Relaxed structures: P41212 SiO2(100) on Fm-3m SrO(100)

3 cells of SiO2(100) on 8 of SrO(100), with [010] along [001]; the film is strained by +3.9% and +0.1% in the plane and −0.1% along its normal. The learned potential PET-MAD placed the film on the substrate, for up to three pairs of terminations. DFT then relaxed up to 6 Å on each side of the interface, with the rest of the substrate held and the rest of the film rigid, and the same atoms of each slab alone.

The interface (152 O, 48 Si and 56 Sr atoms), relaxed in r2SCAN+rVV10:
256
Lattice="3.6408 3.6408 0 -14.5632 14.5632 0 0 0 50.4" pbc="T T F"
Sr 0 0 7.27
Sr -3.641 3.641 7.27
Sr 0 3.641 7.27
O -1.822 5.457 7.341
O 1.819 5.457 7.341
Sr -7.282 7.282 7.27
Sr -3.641 7.282 7.27
O -5.462 9.098 7.341
O -1.821 9.098 7.341
Sr -10.923 10.922 7.27
Sr -7.282 10.922 7.27
O -9.103 12.738 7.341
O -5.462 12.738 7.341
Sr -10.923 14.563 7.27
O -12.744 16.379 7.341
O -9.103 16.379 7.341
O -0.001 0.001 9.821
Sr -1.82 1.822 9.82
Sr 1.821 1.822 9.82
O -3.642 3.642 9.821
O -0.001 3.642 9.821
Sr -5.461 5.463 9.82
Sr -1.82 5.463 9.82
O -7.283 7.283 9.821
O -3.642 7.283 9.821
Sr -9.102 9.104 9.82
Sr -5.461 9.104 9.82
O -10.924 10.924 9.821
O -7.283 10.924 9.821
Sr -12.742 12.744 9.82
Sr -9.102 12.744 9.82
O -10.924 14.565 9.821
Sr 0 0 12.402
O -1.82 1.82 12.402
O 1.82 1.82 12.402
Sr -3.641 3.641 12.402
Sr 0 3.641 12.402
O -5.461 5.461 12.402
O -1.82 5.461 12.402
Sr -7.282 7.282 12.402
Sr -3.641 7.282 12.402
O -9.102 9.102 12.402
O -5.461 9.102 12.402
Sr -10.922 10.922 12.402
Sr -7.282 10.922 12.402
O -12.743 12.743 12.402
O -9.102 12.743 12.402
Sr -10.922 14.563 12.402
O 0 0 14.976
Sr -1.82 1.82 14.976
Sr 1.82 1.82 14.976
O -3.641 3.641 14.976
O 0 3.641 14.976
Sr -5.461 5.461 14.976
Sr -1.82 5.461 14.976
O -7.282 7.282 14.976
O -3.641 7.282 14.976
Sr -9.102 9.102 14.976
Sr -5.461 9.102 14.976
O -10.922 10.922 14.976
O -7.282 10.922 14.976
Sr -12.743 12.743 14.976
Sr -9.102 12.743 14.976
O -10.922 14.563 14.976
Sr 0 0 17.55
O -1.82 1.82 17.55
O 1.82 1.82 17.55
Sr -3.641 3.641 17.55
Sr 0 3.641 17.55
O -5.461 5.461 17.55
O -1.82 5.461 17.55
Sr -7.282 7.282 17.55
Sr -3.641 7.282 17.55
O -9.102 9.102 17.55
O -5.461 9.102 17.55
Sr -10.922 10.922 17.55
Sr -7.282 10.922 17.55
O -12.743 12.743 17.55
O -9.102 12.743 17.55
Sr -10.922 14.563 17.55
O 3.571 3.659 20
Sr -1.867 9.097 20.049
Sr -9.05 12.779 20.015
Sr 1.83 5.383 20.077
O -7.207 7.287 20.14
O -3.717 7.28 20.123
Sr -9.082 9.136 20.118
Sr -5.475 9.167 20.084
O -7.318 11.012 20.104
Sr -12.768 12.771 20.094
O -10.878 14.494 20.12
Sr -1.848 5.463 20.243
O -10.851 10.961 20.16
Sr -12.715 16.32 20.19
O -0.016 3.576 20.336
O 0.01 7.265 20.251
O -5.359 9.236 22.403
O -9.022 16.116 22.407
O -2.071 5.881 22.522
O -9.132 9.235 22.516
O -12.767 16.094 22.623
Sr -10.907 14.568 22.726
Sr 0.101 3.241 22.843
Sr -3.896 7.341 22.77
Sr -7.434 7.588 22.826
Sr -10.739 11.05 22.76
Sr -7.123 10.899 22.936
Sr -0.192 7.359 22.98
O -2.168 9.022 23.446
Sr -14.063 14.151 23.447
O -8.715 12.951 23.492
O 2.052 4.608 23.624
O -1.909 3.694 24.34
O -6.853 9.377 24.747
O -12.046 13.852 24.825
Si -2.527 9.342 25.003
Si -8.706 13.242 25.102
Si 1.879 4.542 25.228
O -5.453 7.153 25.206
O -4.148 9.397 25.274
O -8.716 14.872 25.349
O 0.292 4.435 25.582
Si -5.679 8.758 25.581
O -9.973 12.382 25.645
Si -1.139 3.635 25.711
O 2.573 3.153 25.809
Si -11.597 12.661 25.753
O -7.324 12.752 25.821
O -0.893 2.038 26.009
O -1.88 8.204 25.963
O -1.939 4.17 26.984
O -6.109 8.751 27.159
O -11.788 13.04 27.317
O -8.822 9.35 27.386
Si -6.76 12.63 27.358
Si -11.677 17.409 27.391
Si -1.676 8.09 27.578
O -11.67 15.8 27.56
O -6.933 11.118 27.816
O -13.915 14.447 27.779
Si -7.301 9.571 27.911
O -4.03 5.351 27.959
O -1.57 6.531 27.994
Si -12.332 14.391 28.019
Si -2.428 5.162 28.123
O 1.81 3.606 28.333
O -2.972 8.673 28.329
O -7.689 13.522 28.351
O -7.194 9.186 29.476
O -2.21 4.479 29.555
O -11.978 14.18 29.578
Si 1.472 3.926 29.891
Si -3.382 8.781 29.891
Si -8.236 13.635 29.891
O 0.04 3.204 30.097
O -4.814 8.059 30.097
O -9.668 12.913 30.097
O 1.381 5.507 30.216
O -3.474 10.361 30.216
O -8.328 15.216 30.216
Si -1.541 3.3 30.42
Si -6.396 8.155 30.42
Si -11.25 13.009 30.42
O 2.58 3.22 30.83
O -2.274 8.075 30.83
O -7.129 12.929 30.83
O -1.74 3.761 31.953
O -6.595 8.615 31.953
O -11.449 13.47 31.953
Si -1.816 7.881 32.364
Si -6.671 12.735 32.364
Si -11.525 17.59 32.364
O -4.026 4.965 32.57
O -8.881 9.82 32.57
O -13.735 14.674 32.57
O -1.724 6.3 32.69
O -6.579 11.155 32.69
O -11.433 16.009 32.69
Si -2.445 4.868 32.894
Si -7.3 9.722 32.894
Si -12.154 14.576 32.894
O 1.93 3.732 33.303
O -2.925 8.586 33.303
O -7.779 13.441 33.303
O -2.247 4.406 34.427
O -7.102 9.26 34.427
O -11.956 14.115 34.427
Si 1.472 3.926 34.838
Si -3.382 8.781 34.838
Si -8.236 13.635 34.838
O 0.04 3.204 35.045
O -4.814 8.059 35.045
O -9.668 12.913 35.045
O 1.381 5.507 35.163
O -3.474 10.361 35.163
O -8.328 15.216 35.163
Si -1.541 3.3 35.367
Si -6.396 8.155 35.367
Si -11.25 13.009 35.367
O 2.58 3.22 35.777
O -2.274 8.075 35.777
O -7.129 12.929 35.777
O -1.74 3.761 36.9
O -6.595 8.615 36.9
O -11.449 13.47 36.9
Si -1.816 7.881 37.312
Si -6.671 12.735 37.312
Si -11.525 17.59 37.312
O -4.026 4.965 37.518
O -8.881 9.82 37.518
O -13.735 14.674 37.518
O -1.724 6.3 37.638
O -6.579 11.155 37.638
O -11.433 16.009 37.638
Si -2.445 4.868 37.842
Si -7.3 9.722 37.842
Si -12.154 14.576 37.842
O 1.93 3.732 38.251
O -2.925 8.586 38.251
O -7.779 13.441 38.251
O -2.231 4.431 39.391
O -7.085 9.285 39.391
O -11.94 14.139 39.391
Si 1.534 3.934 39.803
Si -3.32 8.788 39.803
Si -8.175 13.643 39.803
O 0.082 3.248 40.043
O -4.772 8.102 40.043
O -9.627 12.957 40.043
O 1.437 5.524 40.085
O -3.418 10.379 40.085
O -8.272 15.233 40.085
Si -1.498 3.301 40.296
Si -6.352 8.156 40.296
Si -11.207 13.01 40.296
O 2.672 3.219 40.691
O -2.183 8.073 40.691
O -7.037 12.928 40.691
O -1.817 3.821 41.827
O -6.671 8.676 41.827
O -11.526 13.53 41.827
Si 2.776 3.206 42.35
Si -2.618 5.081 42.317
Si -2.078 8.06 42.35
Si -7.473 9.936 42.317
Si -6.932 12.915 42.35
Si -12.327 14.79 42.317
O -4.14 4.981 42.613
O -1.819 6.389 42.604
O -8.995 9.835 42.613
O -6.673 11.243 42.604
O -13.849 14.69 42.613
O -11.527 16.097 42.604
O 1.655 3.891 43.117
O -3.2 8.746 43.117
O -8.054 13.6 43.117

The strained slab of P41212 SiO2(100) alone (96 O and 48 Si atoms), relaxed in r2SCAN+rVV10:
144
Lattice="3.6408 3.6408 0 -14.5632 14.5632 0 0 0 32" pbc="T T F"
O -6.886 9.709 6.825
O -12.09 14.389 6.897
O -1.576 2.406 6.993
O -6.827 6.958 7.223
O -9.742 12.979 7.349
O -8.311 15.299 7.264
O -4.63 8.283 7.521
Si -6.326 8.534 7.608
Si -11.415 13.227 7.604
Si -8.435 13.788 7.562
Si -3.332 9.121 7.659
O 0.243 4.31 8.046
O 2.645 3.418 8.096
Si 1.806 4.788 8.062
O -7.175 12.996 8.082
Si -1.077 3.401 8.227
O -2.048 8.338 8.168
O -2.205 4.447 8.754
O -1.224 2.141 9.286
O -6.534 8.52 9.25
O -11.441 13.251 9.267
Si -6.655 12.692 9.604
Si -11.5 17.477 9.59
O -11.453 15.879 9.738
Si -1.704 8.1 9.764
O -8.861 9.737 9.797
O -6.59 11.113 9.884
O -13.728 14.496 9.947
O -1.61 6.543 10.145
Si -7.28 9.665 10.113
Si -12.134 14.457 10.099
Si -2.473 5.158 10.173
O -4.088 5.368 10.18
O -3.021 8.688 10.485
O -7.768 13.42 10.524
O 1.909 3.535 10.561
O -2.143 4.381 11.54
O -7.094 9.27 11.67
O -11.877 14.157 11.673
Si 1.485 3.929 12.064
Si -3.37 8.784 12.064
Si -8.224 13.638 12.064
O 0.053 3.207 12.271
O -4.802 8.062 12.271
O -9.656 12.916 12.271
O 1.393 5.51 12.39
O -3.462 10.364 12.39
O -8.316 15.219 12.39
Si -1.529 3.303 12.594
Si -6.383 8.158 12.594
Si -11.238 13.012 12.594
O 2.592 3.223 13.004
O -2.262 8.078 13.004
O -7.117 12.932 13.004
O -1.728 3.764 14.127
O -6.582 8.618 14.127
O -11.437 13.473 14.127
Si -1.804 7.884 14.538
Si -6.659 12.738 14.538
Si -11.513 17.593 14.538
O -4.014 4.968 14.744
O -8.868 9.823 14.744
O -13.723 14.677 14.744
O -1.712 6.303 14.864
O -6.566 11.158 14.864
O -11.421 16.012 14.864
Si -2.433 4.871 15.068
Si -7.287 9.725 15.068
Si -12.142 14.58 15.068
O 1.942 3.735 15.477
O -2.913 8.589 15.477
O -7.767 13.444 15.477
O -2.235 4.409 16.6
O -7.09 9.263 16.6
O -11.944 14.118 16.6
Si 1.485 3.929 17.012
Si -3.37 8.784 17.012
Si -8.224 13.638 17.012
O 0.053 3.207 17.218
O -4.802 8.062 17.218
O -9.656 12.916 17.218
O 1.393 5.51 17.337
O -3.462 10.364 17.337
O -8.316 15.219 17.337
Si -1.529 3.303 17.541
Si -6.383 8.158 17.541
Si -11.238 13.012 17.541
O 2.592 3.223 17.951
O -2.262 8.078 17.951
O -7.117 12.932 17.951
O -1.728 3.764 19.074
O -6.582 8.618 19.074
O -11.437 13.473 19.074
Si -1.804 7.884 19.485
Si -6.659 12.738 19.485
Si -11.513 17.593 19.485
O -4.014 4.968 19.692
O -8.868 9.823 19.692
O -13.723 14.677 19.692
O -1.712 6.303 19.811
O -6.566 11.158 19.811
O -11.421 16.012 19.811
Si -2.433 4.871 20.015
Si -7.287 9.725 20.015
Si -12.142 14.58 20.015
O 1.942 3.735 20.425
O -2.913 8.589 20.425
O -7.767 13.444 20.425
O -2.219 4.434 21.564
O -7.073 9.288 21.564
O -11.928 14.143 21.564
Si 1.546 3.937 21.977
Si -3.308 8.791 21.977
Si -8.162 13.646 21.977
O 0.095 3.251 22.217
O -4.76 8.106 22.217
O -9.614 12.96 22.217
O 1.449 5.527 22.259
O -3.406 10.382 22.259
O -8.26 15.236 22.259
Si -1.486 3.304 22.47
Si -6.34 8.159 22.47
Si -11.194 13.013 22.47
O 2.684 3.222 22.865
O -2.171 8.076 22.865
O -7.025 12.931 22.865
O -1.805 3.824 24
O -6.659 8.679 24
O -11.513 13.533 24
Si 2.789 3.209 24.523
Si -2.606 5.085 24.491
Si -2.066 8.063 24.523
Si -7.461 9.939 24.491
Si -6.92 12.918 24.523
Si -12.315 14.793 24.491
O -4.128 4.984 24.787
O -1.806 6.392 24.777
O -8.982 9.838 24.787
O -6.661 11.246 24.777
O -13.837 14.693 24.787
O -11.515 16.101 24.777
O 1.667 3.894 25.29
O -3.187 8.749 25.29
O -8.042 13.603 25.29

The interface (152 O, 48 Si and 56 Sr atoms), relaxed in r2SCAN+rVV10:
256
Lattice="3.6408 3.6408 0 -14.5632 14.5632 0 0 0 53.76" pbc="T T F"
Sr 0 0 7.406
Sr -3.641 3.641 7.406
Sr 0 3.641 7.406
Sr -7.282 7.282 7.406
Sr -3.641 7.282 7.406
Sr -10.923 10.922 7.406
Sr -7.282 10.922 7.406
Sr -10.923 14.563 7.406
O -1.822 5.457 7.477
O 1.819 5.457 7.477
O -5.462 9.098 7.477
O -1.821 9.098 7.477
O -9.103 12.738 7.477
O -5.462 12.738 7.477
O -12.744 16.379 7.477
O -9.103 16.379 7.477
O -0.001 0.001 9.957
Sr -1.82 1.822 9.956
Sr 1.821 1.822 9.956
O -3.642 3.642 9.957
O -0.001 3.642 9.957
Sr -5.461 5.463 9.956
Sr -1.82 5.463 9.956
O -7.283 7.283 9.957
O -3.642 7.283 9.957
Sr -9.102 9.104 9.956
Sr -5.461 9.104 9.956
O -10.924 10.924 9.957
O -7.283 10.924 9.957
Sr -12.742 12.744 9.956
Sr -9.102 12.744 9.956
O -10.924 14.565 9.957
Sr 0 0 12.538
O -1.82 1.82 12.538
O 1.82 1.82 12.538
Sr -3.641 3.641 12.538
Sr 0 3.641 12.538
O -5.461 5.461 12.538
O -1.82 5.461 12.538
Sr -7.282 7.282 12.538
Sr -3.641 7.282 12.538
O -9.102 9.102 12.538
O -5.461 9.102 12.538
Sr -10.922 10.922 12.538
Sr -7.282 10.922 12.538
O -12.743 12.743 12.538
O -9.102 12.743 12.538
Sr -10.922 14.563 12.538
O 0 0 15.112
Sr -1.82 1.82 15.112
Sr 1.82 1.82 15.112
O -3.641 3.641 15.112
O 0 3.641 15.112
Sr -5.461 5.461 15.112
Sr -1.82 5.461 15.112
O -7.282 7.282 15.112
O -3.641 7.282 15.112
Sr -9.102 9.102 15.112
Sr -5.461 9.102 15.112
O -10.922 10.922 15.112
O -7.282 10.922 15.112
Sr -12.743 12.743 15.112
Sr -9.102 12.743 15.112
O -10.922 14.563 15.112
Sr 0 0 17.687
O -1.82 1.82 17.687
O 1.82 1.82 17.687
Sr -3.641 3.641 17.687
Sr 0 3.641 17.687
O -5.461 5.461 17.687
O -1.82 5.461 17.687
Sr -7.282 7.282 17.687
Sr -3.641 7.282 17.687
O -9.102 9.102 17.687
O -5.461 9.102 17.687
Sr -10.922 10.922 17.687
Sr -7.282 10.922 17.687
O -12.743 12.743 17.687
O -9.102 12.743 17.687
Sr -10.922 14.563 17.687
Sr -1.846 5.434 20.242
Sr -9.06 9.115 20.225
Sr -12.733 12.771 20.242
O -0.016 3.608 20.281
Sr 1.801 5.431 20.296
Sr -5.457 5.463 20.299
O -0.032 7.243 20.256
O -3.622 7.275 20.289
Sr -5.439 9.08 20.286
O -10.9 10.94 20.26
O -3.643 10.917 20.285
O -7.241 10.957 20.254
Sr -9.087 12.77 20.278
O -10.892 14.587 20.263
Sr -12.757 16.355 20.261
O -10.949 18.173 20.267
O -1.884 5.31 22.625
O -9.027 9.253 22.622
O -12.604 12.774 22.634
O 1.687 1.771 22.671
O -5.479 5.537 22.741
O -5.421 9.024 22.719
Sr -0.046 3.578 22.845
O 1.789 5.38 22.785
Sr -10.876 10.966 22.769
Sr -7.204 10.966 22.843
O -9.049 12.784 22.801
Sr -3.687 10.947 22.939
Sr -10.894 14.64 22.945
Sr -10.928 18.097 22.948
Sr -3.569 7.246 22.957
Sr -0.06 7.213 22.956
O -10.887 16.329 24.904
O -1.403 6.983 25.01
O -5.801 11.198 24.956
Si -6.157 11.401 26.425
Si -11.283 16.395 26.395
Si -1.677 6.803 26.518
O -3.093 5.991 26.85
O -12.711 15.647 26.788
O -7.687 10.83 26.851
O 3.155 3.368 27.021
O -6.325 13.013 26.958
Si 0.276 1.139 27.06
Si -4.662 6.023 27.135
O -1.797 8.273 27.318
O -0.564 5.991 27.418
Si -9.104 10.584 27.411
O -10.21 15.656 27.415
O -5.173 10.768 27.541
O -0.02 1.815 28.499
O -4.933 6.902 28.467
O -9.705 11.532 28.486
Si -9.813 15.562 28.949
Si -0.127 5.849 28.953
Si -4.843 10.767 29.109
O -2.327 2.911 29.2
O -11.999 12.62 29.175
O -0.045 4.287 29.363
O -7.15 8.017 29.352
O -9.687 13.987 29.358
Si -0.749 2.849 29.505
Si -10.445 12.591 29.525
Si -5.548 7.84 29.601
O -4.751 9.247 29.62
O -1.207 6.575 29.919
O -6.068 11.483 29.901
O -10.886 16.265 29.923
O -0.509 2.341 31.025
O -10.21 12.045 31.013
O -5.384 7.209 31.065
Si -1.637 6.747 31.459
Si -6.492 11.601 31.459
Si -11.346 16.455 31.459
O -3.069 6.024 31.665
O -7.924 10.879 31.665
O -12.778 15.733 31.665
O 3.125 3.473 31.784
O -1.729 8.327 31.784
O -6.583 13.182 31.784
Si 0.204 1.266 31.988
Si -4.651 6.12 31.988
Si -9.505 10.975 31.988
O -0.53 6.04 32.398
O -5.384 10.895 32.398
O -10.239 15.749 32.398
O 0.004 1.727 33.521
O -4.85 6.581 33.521
O -9.704 11.435 33.521
Si -0.072 5.847 33.932
Si -4.926 10.701 33.932
Si -9.78 15.556 33.932
O -2.282 2.931 34.138
O -7.136 7.786 34.138
O -11.99 12.64 34.138
O 0.021 4.266 34.258
O -4.834 9.121 34.258
O -9.688 13.975 34.258
Si -0.7 2.834 34.462
Si -5.555 7.688 34.462
Si -10.409 12.542 34.462
O -1.18 6.552 34.871
O -6.035 11.406 34.871
O -10.889 16.261 34.871
O -0.503 2.372 35.995
O -5.357 7.226 35.995
O -10.211 12.08 35.995
Si -1.637 6.747 36.406
Si -6.492 11.601 36.406
Si -11.346 16.455 36.406
O -3.069 6.024 36.613
O -7.924 10.879 36.613
O -12.778 15.733 36.613
O 3.125 3.473 36.731
O -1.729 8.327 36.731
O -6.583 13.182 36.731
Si 0.204 1.266 36.935
Si -4.651 6.12 36.935
Si -9.505 10.975 36.935
O -0.53 6.04 37.345
O -5.384 10.895 37.345
O -10.239 15.749 37.345
O 0.004 1.727 38.468
O -4.85 6.581 38.468
O -9.704 11.435 38.468
Si -0.072 5.847 38.88
Si -4.926 10.701 38.88
Si -9.78 15.556 38.88
O -2.282 2.931 39.086
O -7.136 7.786 39.086
O -11.99 12.64 39.086
O 0.021 4.266 39.205
O -4.834 9.121 39.205
O -9.688 13.975 39.205
Si -0.7 2.834 39.41
Si -5.555 7.688 39.41
Si -10.409 12.542 39.41
O -1.18 6.552 39.819
O -6.035 11.406 39.819
O -10.889 16.261 39.819
O -0.56 2.381 40.96
O -5.415 7.236 40.96
O -10.269 12.09 40.96
Si -1.748 6.768 41.299
Si -6.602 11.623 41.299
Si -11.457 16.477 41.299
O -3.147 5.998 41.406
O -8.002 10.852 41.406
O -12.856 15.707 41.406
O 3.037 3.479 41.66
O -1.818 8.333 41.66
O -6.672 13.188 41.66
Si 0.164 1.259 41.878
Si -4.691 6.113 41.878
Si -9.545 10.968 41.878
O -0.741 6.035 42.363
O -5.595 10.889 42.363
O -10.45 15.743 42.363
O 0.121 1.664 43.418
Si 0.273 5.54 43.448
O -4.734 6.519 43.418
Si -4.581 10.395 43.448
O -9.588 11.373 43.418
Si -9.435 15.249 43.448
O -2.16 2.844 43.712
O -7.014 7.699 43.712
O -11.869 12.553 43.712
O 0.065 4.156 44.094
O -4.79 9.01 44.094
O -9.644 13.865 44.094
Si -0.629 2.649 44.505
Si -5.484 7.503 44.505
Si -10.338 12.358 44.505
O -0.709 2.311 45.974
O -5.563 7.165 45.974
O -10.418 12.02 45.974

The strained slab of P41212 SiO2(100) alone (96 O and 48 Si atoms), relaxed in r2SCAN+rVV10:
144
Lattice="3.6408 3.6408 0 -14.5632 14.5632 0 0 0 34.56" pbc="T T F"
O -5.95 11.543 6.744
O -1.044 6.752 6.781
O -10.611 16.595 6.777
Si -1.412 6.632 8.236
Si -6.306 11.455 8.204
Si -11.065 16.421 8.203
O -12.607 15.772 8.539
O -2.916 5.945 8.665
O -7.787 10.735 8.664
O -6.507 12.975 9.022
O 3.336 3.341 9.093
O -1.593 8.137 9.084
Si 0.595 0.96 9.208
Si -4.323 5.74 9.249
Si -9.2 10.542 9.245
O -0.434 5.857 9.328
O -5.296 10.735 9.307
O -10.17 15.572 9.31
O 0.093 1.993 10.281
O -4.845 6.812 10.281
O -9.694 11.589 10.306
Si -5.226 10.342 10.839
Si -9.741 15.539 10.833
Si -0.004 5.857 10.852
O -2.223 2.99 11.062
O -6.028 8.957 11.132
O -11.964 12.67 11.072
O -3.662 10.235 11.285
O -9.626 13.995 11.315
Si -0.651 2.919 11.395
O 0.105 4.332 11.386
Si -5.906 7.381 11.391
Si -10.391 12.589 11.389
O -1.113 6.604 11.772
O -5.947 11.458 11.775
O -10.843 16.274 11.77
O -0.447 2.298 12.863
O -5.271 7.173 12.857
O -10.16 12.014 12.872
Si -1.56 6.733 13.313
Si -6.415 11.587 13.313
Si -11.269 16.442 13.313
O -2.992 6.011 13.52
O -7.847 10.865 13.52
O -12.701 15.72 13.52
O 3.202 3.459 13.639
O -1.652 8.313 13.639
O -6.506 13.168 13.639
Si 0.281 1.252 13.843
Si -4.574 6.107 13.843
Si -9.428 10.961 13.843
O -0.453 6.027 14.253
O -5.307 10.881 14.253
O -10.162 15.735 14.253
O 0.082 1.713 15.376
O -4.773 6.567 15.376
O -9.627 11.422 15.376
Si 0.005 5.833 15.787
Si -4.849 10.688 15.787
Si -9.704 15.542 15.787
O -2.205 2.917 15.993
O -7.059 7.772 15.993
O -11.913 12.626 15.993
O 0.098 4.253 16.113
O -4.757 9.107 16.113
O -9.611 13.961 16.113
Si -0.623 2.82 16.317
Si -5.478 7.674 16.317
Si -10.332 12.529 16.317
O -1.103 6.538 16.726
O -5.958 11.393 16.726
O -10.812 16.247 16.726
O -0.426 2.358 17.849
O -5.28 7.212 17.849
O -10.134 12.067 17.849
Si -1.56 6.733 18.261
Si -6.415 11.587 18.261
Si -11.269 16.442 18.261
O -2.992 6.011 18.468
O -7.847 10.865 18.468
O -12.701 15.72 18.468
O 3.202 3.459 18.586
O -1.652 8.313 18.586
O -6.506 13.168 18.586
Si 0.281 1.252 18.79
Si -4.574 6.107 18.79
Si -9.428 10.961 18.79
O -0.453 6.027 19.2
O -5.307 10.881 19.2
O -10.162 15.735 19.2
O 0.082 1.713 20.323
O -4.773 6.567 20.323
O -9.627 11.422 20.323
Si 0.005 5.833 20.734
Si -4.849 10.688 20.734
Si -9.704 15.542 20.734
O -2.205 2.917 20.941
O -7.059 7.772 20.941
O -11.913 12.626 20.941
O 0.098 4.253 21.06
O -4.757 9.107 21.06
O -9.611 13.961 21.06
Si -0.623 2.82 21.264
Si -5.478 7.674 21.264
Si -10.332 12.529 21.264
O -1.103 6.538 21.674
O -5.958 11.393 21.674
O -10.812 16.247 21.674
O -0.483 2.368 22.815
O -5.338 7.222 22.815
O -10.192 12.076 22.815
Si -1.671 6.755 23.154
Si -6.525 11.609 23.154
Si -11.38 16.463 23.154
O -3.071 5.984 23.261
O -7.925 10.839 23.261
O -12.779 15.693 23.261
O 3.113 3.465 23.515
O -1.741 8.319 23.515
O -6.595 13.174 23.515
Si 0.241 1.245 23.733
Si -4.614 6.099 23.733
Si -9.468 10.954 23.733
O -0.664 6.021 24.218
O -5.518 10.875 24.218
O -10.373 15.729 24.218
O 0.198 1.651 25.273
Si 0.35 5.527 25.303
O -4.657 6.505 25.273
Si -4.504 10.381 25.303
O -9.511 11.359 25.273
Si -9.358 15.235 25.303
O -2.083 2.83 25.567
O -6.937 7.685 25.567
O -11.792 12.539 25.567
O 0.142 4.142 25.949
O -4.713 8.997 25.949
O -9.567 13.851 25.949
Si -0.552 2.635 26.36
Si -5.407 7.49 26.36
Si -10.261 12.344 26.36
O -0.632 2.297 27.829
O -5.486 7.152 27.829
O -10.341 12.006 27.829
